Relaxed point defects in La3BiO6 (Ibca)

Each is one defect in a periodic cell, named by the atoms that it adds and removes. Nearby atoms may have rearranged, and its site needn't be the most stable one. Unless it was free, the lattice is the bulk crystal's, which may come from another functional.

O in place of one Bi atom (Bi7La24O49, charge -5), loosely relaxed in r2SCAN:
80
Lattice="-11.2838 0 0 0 -11.2958 0 0 0 11.352" pbc="T T T"
La -2.774 -10.937 0.011
La -2.767 -5.36 0.033
La -5.63 -8.449 0.308
La -11.262 -2.757 0.375
O -1.944 -1.605 0.882
O -1.471 -9.323 1.161
O -7.322 -9.925 1.306
O -3.931 -7.007 1.283
O -9.56 -4.317 1.26
O -4.405 -3.98 1.32
O -6.76 -1.673 1.347
O -10.049 -7.317 1.383
O -9.725 -1.374 1.518
O -4.299 -10.087 1.693
O -6.98 -6.863 1.694
O -1.334 -4.424 1.732
La -2.859 -2.766 2.713
Bi -5.988 -11.274 2.821
La -2.801 -8.504 2.847
Bi -10.878 -5.634 2.834
Bi -5.274 -5.64 2.834
La -8.434 -2.802 2.785
La -8.442 -8.464 2.863
O -1.319 -6.821 3.92
O -6.967 -4.445 3.944
O -4.293 -1.157 3.921
O -9.736 -9.883 4.145
O -1.133 -1.557 4.209
O -6.783 -9.583 4.306
O -4.435 -7.26 4.293
O -4.016 -4.307 4.309
O -10.019 -3.921 4.305
O -7.307 -1.337 4.337
O -9.572 -6.938 4.397
O -1.953 -9.641 4.731
O -1.973 -2.596 4.906
La -11.275 -8.504 5.285
La -5.621 -2.809 5.337
La -2.757 -5.871 5.59
La -2.794 -0.3 5.636
La -8.448 -10.986 5.664
La -8.398 -5.28 5.691
La -5.61 -8.463 6.012
La -11.205 -2.835 6.047
O -7.346 -3.415 6.676
O -7.24 -6.99 6.905
O -3.997 -9.974 7.011
O -1.154 -7.295 7.03
O -1.655 -4.295 7.016
O -4.403 -1.631 7.045
O -9.624 -1.319 6.983
O -10.095 -9.627 7.058
O -4.055 -6.942 7.225
O -7.033 -9.998 7.32
O -9.953 -4.462 7.392
O -1.325 -1.176 7.368
Bi -10.904 -11.277 8.506
Bi -5.267 -11.279 8.501
La -2.763 -8.481 8.487
La -8.485 -8.415 8.464
Bi -5.42 -5.63 8.481
Bi -0.353 -5.634 8.509
La -2.753 -2.768 8.499
La -8.461 -2.845 8.553
O -1.344 -10.056 9.612
O -9.943 -6.811 9.634
O -4.063 -4.302 9.737
O -7.022 -1.254 9.672
O -4.387 -9.621 9.953
O -1.155 -3.969 9.98
O -10.072 -1.659 9.955
O -4.003 -1.29 9.965
O -9.636 -9.934 10.055
O -1.686 -7.03 10.071
O -7.243 -4.275 10.098
O -7.324 -7.826 10.294
La -11.273 -8.462 11.01
La -5.608 -2.797 10.97
La -8.41 -5.996 11.314
La -8.45 -0.276 11.339

O in place of one Bi atom (Bi7La24O49, charge -2, atomic moments summing to 0.9 μB), loosely relaxed in r2SCAN:
80
Lattice="-11.2838 0 0 0 -11.2958 0 0 0 11.352" pbc="T T T"
La -2.775 -10.927 0.013
La -8.443 -5.923 0.007
La -5.643 -8.437 0.339
La -11.258 -2.741 0.343
O -1.978 -1.615 0.831
O -1.506 -9.303 1.135
O -7.333 -9.857 1.213
O -3.959 -6.999 1.237
O -9.567 -4.276 1.247
O -4.401 -3.985 1.307
O -6.771 -1.656 1.324
O -10.056 -7.288 1.375
O -9.739 -1.351 1.48
O -4.322 -10.079 1.708
O -6.996 -6.871 1.655
O -1.339 -4.424 1.697
La -2.84 -2.77 2.702
Bi -5.955 -11.259 2.81
La -8.471 -8.472 2.841
La -2.787 -8.478 2.843
Bi -10.913 -5.622 2.825
Bi -5.282 -5.626 2.826
La -8.472 -2.762 2.796
O -1.319 -6.802 3.934
O -4.311 -1.141 3.897
O -6.981 -4.407 3.958
O -9.742 -9.883 4.161
O -1.161 -1.55 4.221
O -6.785 -9.58 4.314
O -4.427 -7.235 4.291
O -4.037 -4.3 4.319
O -10.021 -3.929 4.307
O -9.581 -6.953 4.394
O -7.321 -1.393 4.433
O -1.989 -9.609 4.762
O -2.014 -2.581 4.917
La -11.271 -8.506 5.294
La -5.622 -2.803 5.282
La -2.763 -5.884 5.608
La -8.424 -5.328 5.629
La -2.792 -0.282 5.629
La -8.429 -10.958 5.662
La -5.582 -8.433 5.994
La -11.213 -2.829 6.032
O -7.287 -7.035 6.91
O -9.54 -1.361 6.929
O -4.014 -9.98 7.038
O -1.196 -7.268 7.036
O -1.652 -4.315 7.047
O -6.806 -3.975 7.027
O -10.024 -9.58 7.088
O -4.483 -1.574 7.069
O -4.229 -6.841 7.342
O -9.867 -4.395 7.349
O -1.304 -1.159 7.394
O -6.914 -10.075 7.452
La -2.742 -8.456 8.44
Bi -10.902 -11.261 8.496
Bi -5.256 -11.267 8.494
La -8.447 -8.437 8.532
Bi -5.933 -5.619 8.488
Bi -0.339 -5.626 8.503
La -8.423 -2.804 8.48
La -2.736 -2.777 8.519
O -6.912 -1.16 9.533
O -1.319 -10.053 9.578
O -4.233 -4.381 9.608
O -9.865 -6.853 9.661
O -4.465 -9.656 9.91
O -1.192 -3.977 9.946
O -10.004 -1.679 9.911
O -4.016 -1.261 9.922
O -6.818 -7.271 9.951
O -1.682 -6.985 10.005
O -9.564 -9.874 10.098
O -7.274 -4.219 10.079
La -11.276 -8.435 11.01
La -5.582 -2.792 10.974
La -2.775 -5.331 11.349
La -8.429 -0.283 11.326

O in place of one Bi atom (Bi7La24O49, charge -4, atomic moments summing to 0.7 μB), loosely relaxed in r2SCAN:
80
Lattice="-11.2838 0 0 0 -11.2958 0 0 0 11.352" pbc="T T T"
La -2.776 -10.932 0.017
La -8.46 -5.957 0.003
La -2.785 -5.341 0.004
La -5.62 -8.439 0.329
La -11.274 -2.751 0.369
O -1.947 -1.595 0.896
O -7.331 -9.873 1.223
O -1.487 -9.318 1.161
O -3.933 -7.003 1.274
O -9.577 -4.293 1.258
O -4.402 -3.987 1.326
O -10.064 -7.312 1.382
O -6.779 -1.66 1.354
O -9.741 -1.373 1.512
O -4.316 -10.074 1.699
O -6.996 -6.873 1.655
O -1.36 -4.425 1.708
La -2.843 -2.774 2.713
Bi -5.968 -11.263 2.813
La -8.458 -8.47 2.849
La -2.799 -8.495 2.85
Bi -10.9 -5.637 2.849
Bi -5.281 -5.629 2.838
La -8.456 -2.785 2.799
O -1.33 -6.804 3.935
O -6.972 -4.429 3.934
O -4.29 -1.122 3.891
O -9.744 -9.876 4.144
O -1.13 -1.558 4.217
O -6.792 -9.595 4.283
O -4.429 -7.255 4.301
O -4.032 -4.318 4.33
O -10.025 -3.93 4.31
O -9.6 -6.93 4.361
O -7.319 -1.355 4.381
O -1.939 -9.642 4.713
O -1.984 -2.588 4.912
La -11.277 -8.498 5.279
La -5.626 -2.778 5.297
La -2.771 -5.899 5.619
La -2.782 -0.286 5.628
La -8.448 -10.973 5.666
La -8.387 -5.308 5.681
La -5.625 -8.467 5.999
La -11.203 -2.852 6.051
O -7.367 -7.117 6.799
O -7.067 -3.672 6.838
O -3.989 -9.966 7.003
O -1.202 -7.288 7.032
O -1.67 -4.308 7.042
O -4.371 -1.65 7.034
O -9.562 -1.369 6.965
O -10.098 -9.624 7.056
O -4.196 -6.88 7.312
O -7.013 -10.031 7.359
O -9.916 -4.448 7.377
O -1.283 -1.153 7.37
Bi -5.264 -11.28 8.487
La -2.768 -8.483 8.474
La -8.501 -8.438 8.453
Bi -0.355 -5.639 8.511
La -8.41 -2.867 8.526
La -2.724 -2.727 8.526
Bi -10.895 -0.001 8.503
Bi -5.629 -5.852 8.846
O -1.326 -10.076 9.597
O -4.16 -4.279 9.625
O -9.926 -6.844 9.661
O -7 -1.26 9.652
O -4.401 -9.607 9.947
O -10.06 -1.688 9.939
O -7.021 -7.458 10.014
O -1.687 -7.007 10.046
O -1.175 -3.985 9.971
O -3.985 -1.276 9.975
O -9.582 -9.891 10.084
O -7.219 -4.289 10.165
La -0.002 -8.463 11.008
La -5.59 -2.761 10.986
La -8.453 -0.295 11.33

La in place of one O atom (Bi8La25O47, charge +1), loosely relaxed in r2SCAN:
80
Lattice="-11.2838 0 0 0 -11.2958 0 0 0 11.352" pbc="T T T"
La -5.582 -8.557 0.23
La -11.258 -2.809 0.348
O -7.297 -9.871 1.178
O -4.06 -7.091 1.188
O -9.371 -4.111 1.176
O -1.211 -9.652 1.342
O -9.632 -7.305 1.319
O -4.432 -3.94 1.287
O -1.657 -1.381 1.284
O -6.813 -1.577 1.424
O -4.254 -10.149 1.625
O -1.505 -4.307 1.601
O -9.905 -1.096 1.673
Bi -0.522 -6.168 2.254
Bi -5.302 -5.748 2.72
Bi -5.859 -11.281 2.847
La -8.546 -8.886 2.849
La -2.877 -8.526 2.812
La -2.888 -2.842 2.849
Bi -0.427 -0.034 2.836
La -8.878 -5.548 2.948
La -8.459 -2.414 2.94
O -4.28 -1.153 3.921
O -6.981 -4.463 4.033
O -9.936 -10.226 4.064
O -1.487 -6.979 4.056
O -6.914 -9.645 4.329
O -4.438 -7.441 4.308
O -1.19 -1.681 4.273
O -1.672 -9.929 4.41
O -9.724 -3.867 4.442
O -9.343 -7.207 4.513
O -7.224 -1.311 4.498
O -3.563 -3.846 4.876
La -11.267 -8.477 5.367
La -5.577 -2.849 5.366
La -2.876 -5.921 5.656
La -2.798 -0.325 5.662
La -8.436 -11.012 5.781
La -5.654 -8.482 6.001
La -8.387 -5.34 6.033
La -11.262 -2.874 5.964
O -3.945 -9.925 6.898
O -9.603 -1.415 6.911
O -1.221 -7.303 6.998
O -1.585 -4.334 7.015
O -10.08 -9.648 7.089
O -7.296 -7.072 7.067
O -6.754 -4.024 7.116
O -4.429 -1.622 7.069
O -6.973 -10.109 7.422
O -4.276 -6.847 7.367
O -1.336 -1.228 7.359
O -9.882 -4.399 7.517
La -2.778 -8.484 8.441
Bi -5.877 -5.649 8.542
Bi -0.412 -5.62 8.495
La -2.806 -2.834 8.475
La -8.43 -2.718 8.517
Bi -10.975 -0.019 8.503
Bi -5.244 -0.004 8.49
La -8.448 -8.559 8.553
O -1.315 -10.073 9.608
O -9.933 -6.943 9.576
O -4.275 -4.406 9.587
O -6.969 -1.172 9.644
O -4.337 -9.61 9.954
O -1.717 -7.043 10.012
O -7.282 -4.208 10.007
O -1.231 -3.974 9.999
O -10.027 -1.682 9.987
O -9.614 -9.921 10.123
O -6.918 -7.325 10.072
O -3.907 -1.405 10.075
La -0.025 -8.467 10.995
La -8.516 -5.873 10.994
La -5.628 -2.801 11.02
La -2.764 -11.029 11.307
La -2.878 -5.372 11.296
La -8.438 -0.275 11.29

La in place of one O atom (Bi8La25O47, charge +3), loosely relaxed in r2SCAN:
80
Lattice="-11.2838 0 0 0 -11.2958 0 0 0 11.352" pbc="T T T"
La -2.873 -5.393 0.022
La -2.833 -11.006 0.076
La -0.049 -2.794 0.32
O -7.271 -1.977 1.144
O -7.187 -9.841 1.169
O -10.251 -7.27 1.242
O -4.138 -7.165 1.344
O -9.686 -4.259 1.259
O -1.731 -1.396 1.294
O -1.046 -9.681 1.376
O -4.503 -3.933 1.49
O -7.222 -7.028 1.64
O -10.012 -1.109 1.681
O -1.399 -4.44 1.785
O -4.184 -9.885 1.916
La -8.932 -8.594 2.465
Bi -5.57 -0.253 2.717
La -2.388 -8.352 2.763
Bi -10.964 -5.502 2.796
La -5.683 -8.32 2.863
Bi -5.323 -5.234 2.949
La -2.787 -2.757 2.897
La -8.556 -2.704 2.859
Bi -0.321 -0.058 2.861
O -6.988 -4.279 3.932
O -9.891 -10.165 3.968
O -1.281 -6.784 4.098
O -4.166 -1.23 4.17
O -9.385 -7.212 4.308
O -10.107 -4.026 4.299
O -4.03 -4.314 4.442
O -1.225 -1.707 4.353
O -1.623 -9.8 4.458
O -4.304 -7.614 4.452
O -7.315 -1.416 4.473
La -11.179 -8.448 5.372
La -5.674 -2.723 5.454
La -8.466 -5.395 5.606
La -8.513 -11.111 5.706
La -2.736 -0.226 5.737
La -2.772 -5.993 5.755
La -0.04 -2.884 6.033
La -5.526 -8.475 6.369
O -7.311 -6.998 6.885
O -9.599 -1.443 6.907
O -10.098 -9.694 7.025
O -1.759 -4.26 6.956
O -6.945 -3.967 7.025
O -3.882 -9.963 7.074
O -1.095 -7.274 7.118
O -4.413 -1.643 7.146
O -7.066 -10.042 7.229
O -9.974 -4.545 7.352
O -1.323 -1.253 7.431
O -4.19 -6.973 7.478
La -8.565 -8.454 8.391
La -2.675 -8.542 8.54
Bi -0.323 -5.628 8.514
Bi -6.024 -5.526 8.525
La -8.508 -2.863 8.51
Bi -10.962 -0.074 8.532
La -2.817 -2.842 8.577
Bi -5.262 -0.118 8.563
O -9.976 -6.843 9.584
O -7.008 -1.283 9.595
O -1.338 -10.217 9.703
O -4.324 -4.434 9.74
O -6.947 -7.243 9.826
O -4.311 -9.647 9.988
O -7.318 -4.325 10.02
O -10.077 -1.696 9.967
O -9.516 -9.863 10.065
O -1.354 -3.961 10.098
O -3.996 -1.318 10.083
O -1.794 -7.107 10.224
La -0.003 -8.515 10.881
La -5.698 -2.786 11.041
La -5.718 -8.454 11.238
La -8.546 -5.906 11.318
La -8.451 -0.311 11.322

La in place of one O atom (Bi8La25O47, charge +5), loosely relaxed in r2SCAN:
80
Lattice="-11.2838 0 0 0 -11.2958 0 0 0 11.352" pbc="T T T"
La -5.581 -8.525 0.257
La -11.246 -2.761 0.328
O -9.08 -7.371 1.103
O -7.176 -9.97 1.166
O -1.67 -1.383 1.222
O -9.337 -4.239 1.297
O -1.115 -9.48 1.423
O -4.001 -6.959 1.375
O -4.37 -4.04 1.406
O -6.942 -1.695 1.46
O -4.207 -10.059 1.698
O -9.948 -1.01 1.705
O -1.384 -4.357 1.807
La -8.681 -9.134 2.728
La -8.318 -5.814 2.672
Bi -5.025 -5.624 2.844
Bi -0.069 -5.633 2.847
La -2.847 -2.697 2.819
Bi -5.879 -0.015 2.837
La -2.808 -8.525 2.874
Bi -0.438 -0.007 2.88
La -8.587 -2.47 2.958
O -4.273 -1.22 4.025
O -10.037 -10.323 4.125
O -1.374 -6.781 4.052
O -7.267 -4.342 4.077
O -6.915 -9.656 4.187
O -9.283 -7.213 4.22
O -10.329 -4.308 4.212
O -4.381 -7.245 4.273
O -4.026 -4.358 4.262
O -1.242 -1.679 4.305
O -1.677 -9.837 4.501
O -7.263 -1.336 4.466
La -11.233 -8.496 5.405
La -5.684 -2.836 5.352
La -2.828 -0.276 5.73
La -8.428 -11.03 5.787
La -2.851 -5.937 5.77
La -5.652 -8.474 5.971
La -8.531 -5.418 5.983
La -0.068 -2.826 6.036
O -9.598 -1.446 6.847
O -3.96 -9.879 6.918
O -1.775 -4.206 6.937
O -1.214 -7.289 7.021
O -7.338 -7.095 6.99
O -6.894 -4.043 7.028
O -10.029 -9.632 7.086
O -4.461 -1.664 7.087
O -6.933 -10.109 7.377
O -4.285 -6.896 7.383
O -1.35 -1.21 7.396
O -9.969 -4.424 7.522
La -8.406 -2.713 8.45
La -8.377 -8.598 8.545
La -2.802 -8.486 8.49
Bi -0.447 -5.652 8.486
Bi -5.889 -5.621 8.529
Bi -10.959 -0.004 8.517
Bi -5.261 -0.026 8.507
La -2.817 -2.771 8.578
O -10.047 -6.974 9.356
O -6.938 -1.2 9.622
O -1.273 -10.062 9.654
O -4.269 -4.431 9.672
O -4.356 -9.545 10.032
O -7.247 -4.172 9.99
O -10.01 -1.701 9.983
O -9.581 -9.947 10.1
O -6.898 -7.176 10.081
O -1.681 -7.059 10.138
O -1.238 -3.941 10.093
O -3.949 -1.363 10.165
La -8.695 -5.759 10.725
La -11.235 -8.51 10.96
La -5.64 -2.806 11.063
La -2.771 -10.974 11.335
La -2.807 -5.339 11.301
La -8.411 -0.329 11.269

La in place of one O atom (Bi8La25O47, charge -1, atomic moments summing to 1 μB), relaxed in r2SCAN:
80
Lattice="-11.2838 0 0 0 -11.2958 0 0 0 11.352" pbc="T T T"
La -2.865 -5.352 0.031
La -8.485 -0.304 0.022
La -2.858 -11.022 0.068
La -0.03 -2.846 0.334
O -7.233 -9.8 1.11
O -1.352 -9.566 1.238
O -4.148 -7.09 1.158
O -1.61 -1.343 1.238
O -10.24 -7.303 1.304
O -9.663 -4.294 1.261
O -4.191 -3.814 1.308
O -7.121 -1.767 1.3
O -7.23 -7.037 1.704
O -1.346 -4.477 1.74
O -9.934 -1.321 1.715
O -4.221 -9.776 1.849
Bi -5.909 -5.187 2.316
Bi -5.481 -0.3 2.456
Bi -0.126 -11.205 2.62
La -8.893 -8.642 2.569
La -2.453 -8.283 2.744
Bi -10.943 -5.561 2.848
La -8.47 -2.822 2.882
La -2.772 -2.816 2.919
La -5.671 -8.303 2.998
O -9.846 -10.151 4.089
O -1.294 -6.742 4.081
O -7.07 -4.398 4.095
O -4.22 -1.238 4.095
O -9.569 -7.121 4.326
O -10.106 -4.034 4.331
O -1.61 -9.764 4.387
O -1.274 -1.744 4.431
O -4.178 -7.805 4.54
O -3.789 -4.114 4.673
O -7.473 -1.574 4.655
La -11.237 -8.46 5.396
La -5.623 -2.832 5.401
La -2.732 -0.247 5.626
La -8.465 -11.111 5.714
La -2.86 -5.942 5.687
La -8.477 -5.415 5.669
La -0.037 -2.854 6.024
La -5.56 -8.48 6.432
O -7.353 -7.018 6.976
O -1.663 -4.327 7.025
O -9.644 -1.393 6.978
O -3.868 -9.986 7.058
O -10.136 -9.695 7.08
O -1.118 -7.281 7.116
O -6.879 -3.992 7.089
O -4.415 -1.662 7.1
O -7.044 -10.069 7.351
O -9.931 -4.491 7.4
O -1.363 -1.24 7.403
O -4.213 -6.906 7.49
La -8.571 -8.472 8.46
La -2.679 -8.524 8.52
Bi -0.358 -5.611 8.522
La -8.473 -2.82 8.507
La -2.836 -2.847 8.52
Bi -10.958 -0.079 8.527
Bi -5.241 -0.136 8.543
Bi -6.039 -5.529 8.562
O -9.954 -6.896 9.633
O -1.353 -10.17 9.669
O -4.346 -4.411 9.686
O -7.002 -1.249 9.661
O -4.331 -9.667 9.937
O -6.978 -7.269 9.9
O -9.568 -9.931 10.039
O -7.363 -4.301 10.017
O -1.331 -3.95 10.035
O -10.037 -1.724 10.001
O -3.975 -1.357 10.032
O -1.728 -7.074 10.144
La -0.006 -8.538 10.93
La -5.675 -2.808 11.112
La -5.665 -8.467 11.294
La -8.538 -5.912 11.334

La in place of one O atom (Bi8La25O47, charge -3, atomic moments summing to 1 μB), loosely relaxed in r2SCAN:
80
Lattice="-11.2838 0 0 0 -11.2958 0 0 0 11.352" pbc="T T T"
La -8.474 -0.262 0.028
La -2.88 -11.021 0.074
La -2.831 -5.378 0.1
La -0.022 -2.839 0.357
O -7.197 -9.811 1.21
O -1.338 -9.58 1.227
O -9.651 -4.3 1.243
O -7.162 -1.768 1.233
O -1.617 -1.331 1.234
O -10.236 -7.311 1.299
O -4.094 -7.115 1.264
O -4.187 -3.813 1.331
O -7.23 -6.992 1.709
O -9.925 -1.309 1.741
O -4.192 -9.832 1.849
O -1.329 -4.449 1.79
Bi -5.905 -5.174 2.352
Bi -0.109 -11.205 2.63
La -8.861 -8.615 2.581
Bi -5.526 -0.25 2.588
La -2.43 -8.301 2.742
La -8.435 -2.844 2.843
La -5.652 -8.291 2.935
Bi -10.905 -5.554 2.859
La -2.789 -2.774 2.919
O -9.818 -10.168 4.074
O -1.278 -6.739 4.059
O -7.054 -4.404 4.094
O -4.175 -1.187 4.142
O -9.57 -7.114 4.327
O -10.082 -4.015 4.338
O -1.586 -9.775 4.39
O -1.236 -1.724 4.417
O -7.327 -1.449 4.424
O -4.167 -7.821 4.512
O -3.836 -4.109 4.582
La -11.226 -8.462 5.387
La -5.643 -2.829 5.439
La -2.876 -5.906 5.635
La -8.469 -11.186 5.696
La -8.439 -5.37 5.742
La -2.712 -0.227 5.66
La -0.031 -2.855 6.028
La -5.592 -8.488 6.386
O -7.367 -3.55 6.768
O -10.181 -9.77 7.03
O -7.296 -7.016 7.022
O -1.704 -4.288 6.957
O -9.66 -1.403 6.998
O -3.892 -9.985 7.064
O -1.11 -7.337 7.099
O -4.409 -1.64 7.11
O -7.09 -10.078 7.269
O -4.076 -6.962 7.362
O -10.015 -4.55 7.448
O -1.379 -1.264 7.38
La -8.637 -8.455 8.385
La -2.709 -8.516 8.541
Bi -0.392 -5.635 8.522
La -2.826 -2.84 8.511
Bi -10.956 -0.083 8.543
La -8.487 -2.895 8.577
Bi -5.276 -0.136 8.55
Bi -5.513 -5.618 8.677
O -10.049 -6.844 9.58
O -1.387 -10.175 9.68
O -7.019 -1.24 9.673
O -4.121 -4.311 9.834
O -4.371 -9.692 9.94
O -9.642 -9.983 9.97
O -7.25 -4.344 10.023
O -1.258 -3.94 10.043
O -4.002 -1.333 10.026
O -10.056 -1.681 10.052
O -7.456 -7.745 10.17
O -1.746 -7.124 10.205
La -11.281 -8.55 10.929
La -5.681 -2.807 11.128
La -5.673 -8.397 11.231
La -8.517 -5.926 11.263

La in place of one O atom (Bi8La25O47, charge +2, atomic moments summing to 0.5 μB), loosely relaxed in r2SCAN:
80
Lattice="-11.2838 0 0 0 -11.2958 0 0 0 11.352" pbc="T T T"
La -5.59 -8.571 0.219
La -11.236 -2.811 0.341
O -7.263 -9.882 1.213
O -4.101 -7.082 1.209
O -9.352 -4.099 1.18
O -1.646 -1.38 1.243
O -9.625 -7.285 1.313
O -1.185 -9.655 1.371
O -4.443 -4.001 1.365
O -6.798 -1.571 1.446
O -4.245 -10.145 1.638
O -1.498 -4.313 1.592
O -9.906 -1.072 1.666
Bi -0.533 -6.168 2.262
La -8.563 -8.896 2.841
La -2.871 -8.51 2.809
Bi -5.245 -5.637 2.835
La -2.847 -2.788 2.806
Bi -0.423 -0.018 2.846
Bi -5.845 -11.283 2.858
La -8.478 -2.401 2.937
La -8.923 -5.539 2.959
O -6.988 -4.465 4.001
O -4.262 -1.198 3.961
O -9.94 -10.249 4.052
O -1.479 -6.981 4.066
O -6.901 -9.63 4.32
O -4.429 -7.315 4.295
O -1.234 -1.726 4.297
O -1.672 -9.927 4.398
O -3.94 -4.259 4.39
O -9.339 -7.22 4.509
O -9.723 -3.863 4.451
O -7.223 -1.323 4.519
La -11.266 -8.49 5.368
La -5.593 -2.847 5.354
La -2.842 -5.944 5.699
La -2.779 -0.315 5.681
La -8.423 -11.001 5.791
La -5.65 -8.452 6.001
La -8.402 -5.346 6.04
La -11.243 -2.85 5.979
O -3.956 -9.917 6.879
O -1.664 -4.26 6.924
O -9.578 -1.395 6.93
O -1.231 -7.341 6.994
O -4.348 -1.699 7.035
O -10.055 -9.638 7.086
O -7.288 -7.065 7.074
O -6.771 -4.019 7.109
O -6.955 -10.09 7.436
O -4.263 -6.857 7.392
O -1.3 -1.195 7.387
O -9.895 -4.392 7.532
La -2.775 -8.505 8.441
Bi -0.411 -5.637 8.5
La -2.764 -2.81 8.521
La -8.415 -2.707 8.528
Bi -10.953 -0.012 8.505
Bi -5.239 -0.012 8.483
La -8.442 -8.552 8.556
Bi -5.866 -5.624 8.55
O -9.985 -6.898 9.53
O -1.305 -10.068 9.636
O -4.259 -4.4 9.623
O -6.943 -1.167 9.659
O -4.381 -9.648 9.934
O -1.716 -7.052 10.009
O -7.262 -4.2 10.02
O -1.186 -4.007 9.996
O -10.014 -1.669 9.991
O -6.93 -7.288 10.097
O -3.912 -1.405 10.103
O -9.59 -9.883 10.157
La -0.024 -8.458 11.01
La -8.565 -5.841 10.966
La -5.624 -2.797 11.042
La -2.76 -11.026 11.31
La -2.866 -5.403 11.307
La -8.426 -0.267 11.298

La in place of one O atom (Bi8La25O47, charge +4, atomic moments summing to 0.6 μB), loosely relaxed in r2SCAN:
80
Lattice="-11.2838 0 0 0 -11.2958 0 0 0 11.352" pbc="T T T"
La -5.587 -8.508 0.268
La -11.257 -2.753 0.336
O -9.276 -7.391 1.1
O -7.209 -9.954 1.151
O -1.665 -1.373 1.245
O -3.949 -7.037 1.272
O -9.34 -4.235 1.304
O -4.331 -3.962 1.34
O -1.121 -9.512 1.413
O -6.957 -1.705 1.442
O -4.217 -10.076 1.702
O -9.957 -1.023 1.695
O -1.37 -4.351 1.802
La -8.286 -5.837 2.637
La -8.663 -9.092 2.73
Bi -4.909 -5.69 2.784
Bi -5.887 -0.016 2.838
La -2.799 -8.543 2.873
Bi -0.04 -5.623 2.856
La -2.87 -2.722 2.851
Bi -0.438 -0.017 2.875
La -8.593 -2.474 2.954
O -4.287 -1.17 4.013
O -10.012 -10.297 4.107
O -1.36 -6.79 4.052
O -7.305 -4.36 4.071
O -6.905 -9.67 4.199
O -9.268 -7.184 4.234
O -10.349 -4.27 4.234
O -4.334 -7.351 4.317
O -1.244 -1.671 4.317
O -1.663 -9.844 4.508
O -3.972 -4.208 4.458
O -7.278 -1.335 4.451
La -11.229 -8.488 5.406
La -5.68 -2.839 5.363
La -2.861 -5.916 5.748
La -2.838 -0.278 5.728
La -8.427 -11.029 5.776
La -5.655 -8.481 5.967
La -8.538 -5.418 5.977
La -0.073 -2.832 6.043
O -9.602 -1.445 6.843
O -3.953 -9.877 6.93
O -1.203 -7.285 7.027
O -7.338 -7.091 6.989
O -1.738 -4.231 6.985
O -6.891 -4.052 7.036
O -10.031 -9.633 7.076
O -4.465 -1.651 7.097
O -6.937 -10.119 7.374
O -4.29 -6.881 7.387
O -1.36 -1.21 7.401
O -9.962 -4.412 7.518
La -8.408 -2.714 8.446
La -8.38 -8.601 8.538
La -2.803 -8.478 8.497
Bi -5.898 -5.632 8.518
Bi -0.442 -5.649 8.48
Bi -10.963 0 8.526
Bi -5.26 -0.017 8.517
La -2.827 -2.772 8.572
O -10.021 -6.981 9.359
O -1.287 -10.07 9.646
O -4.275 -4.435 9.646
O -6.949 -1.193 9.617
O -4.351 -9.548 10.028
O -7.276 -4.178 9.985
O -10.025 -1.699 9.974
O -9.588 -9.956 10.092
O -6.921 -7.208 10.075
O -1.667 -7.048 10.128
O -1.244 -3.922 10.089
O -3.956 -1.361 10.16
La -8.686 -5.79 10.751
La -11.226 -8.502 10.974
La -5.653 -2.821 11.058
La -2.776 -10.976 11.337
La -2.799 -5.32 11.29
La -8.416 -0.335 11.273

La in place of one O atom (Bi8La25O47, charge -2, atomic moments summing to 0.4 μB), loosely relaxed in r2SCAN:
80
Lattice="-11.2838 0 0 0 -11.2958 0 0 0 11.352" pbc="T T T"
La -2.837 -11.016 0.072
La -2.837 -5.361 0.101
La -0.036 -2.804 0.35
O -7.321 -1.922 1.052
O -9.683 -4.283 1.22
O -7.194 -9.866 1.304
O -1.05 -9.707 1.321
O -10.187 -7.348 1.288
O -4.03 -7.139 1.253
O -4.201 -3.765 1.329
O -1.676 -1.358 1.341
O -7.197 -6.994 1.71
O -9.978 -1.151 1.719
O -4.082 -9.886 1.841
O -1.332 -4.442 1.807
Bi -5.938 -5.127 2.327
La -8.81 -8.582 2.642
La -2.338 -8.363 2.698
Bi -10.906 -5.552 2.839
La -8.47 -2.798 2.798
La -5.498 -8.203 2.915
Bi -5.622 -0.146 2.85
Bi -0.32 -0.102 2.855
La -2.823 -2.849 2.954
O -9.852 -10.154 4.035
O -1.263 -6.773 4.038
O -7.081 -4.331 4.055
O -4.138 -1.217 4.172
O -10.116 -4.002 4.302
O -1.149 -1.655 4.349
O -7.249 -1.333 4.286
O -1.599 -9.826 4.408
O -9.574 -7.097 4.365
O -4.073 -7.806 4.525
O -3.826 -4.112 4.652
La -11.223 -8.465 5.393
La -5.645 -2.829 5.433
La -2.852 -5.945 5.637
La -8.489 -11.173 5.698
La -8.43 -5.358 5.711
La -2.768 -0.213 5.72
La -0.035 -2.877 6.047
La -5.59 -8.487 6.329
O -7.434 -3.457 6.693
O -10.144 -9.762 7.011
O -7.276 -6.988 7.025
O -1.696 -4.297 6.973
O -9.692 -1.396 6.975
O -3.899 -9.964 7.083
O -1.089 -7.321 7.124
O -4.445 -1.626 7.131
O -7.092 -10.064 7.221
O -4.083 -6.983 7.347
O -10.023 -4.562 7.409
O -1.405 -1.288 7.362
La -8.618 -8.445 8.367
Bi -0.388 -5.624 8.524
La -2.843 -2.857 8.516
Bi -10.961 -0.077 8.529
La -2.727 -8.499 8.566
Bi -5.55 -5.636 8.641
La -8.509 -2.904 8.562
Bi -5.279 -0.128 8.567
O -10.031 -6.836 9.563
O -7.02 -1.245 9.606
O -1.393 -10.163 9.704
O -4.137 -4.332 9.826
O -9.669 -9.986 9.957
O -4.343 -9.689 9.973
O -7.274 -4.377 9.973
O -10.088 -1.662 10.013
O -1.286 -3.895 10.069
O -4.006 -1.314 10.054
O -7.487 -7.839 10.219
O -1.745 -7.111 10.233
La -11.271 -8.515 10.893
La -5.712 -2.837 11.082
La -5.689 -8.452 11.259
La -8.51 -5.946 11.266
La -8.447 -0.267 11.332
